Relaxed crystal structures

WO3 (R3m), relaxed in r2SCAN:
{"group": "R3m", "cell": {"a": 5.393, "c": 6.652}, "sites": [["W", "3a", 0, 0, 0.035], ["O", "9b", 0.8322, 0.1678, 0.1654]]}

WO3 (I-43m), relaxed in r2SCAN:
{"group": "I-43m", "cell": {"a": 7.639}, "sites": [["W", "8c", 0.2715, 0.2715, 0.2715], ["O", "24g", 0.2486, 0.2486, 0.0038]]}

WO3 (I23), relaxed in r2SCAN:
{"group": "I23", "cell": {"a": 7.538}, "sites": [["W", "8c", 0.272, 0.272, 0.272], ["O", "24f", 0.2765, 0.2172, 0.0041]]}
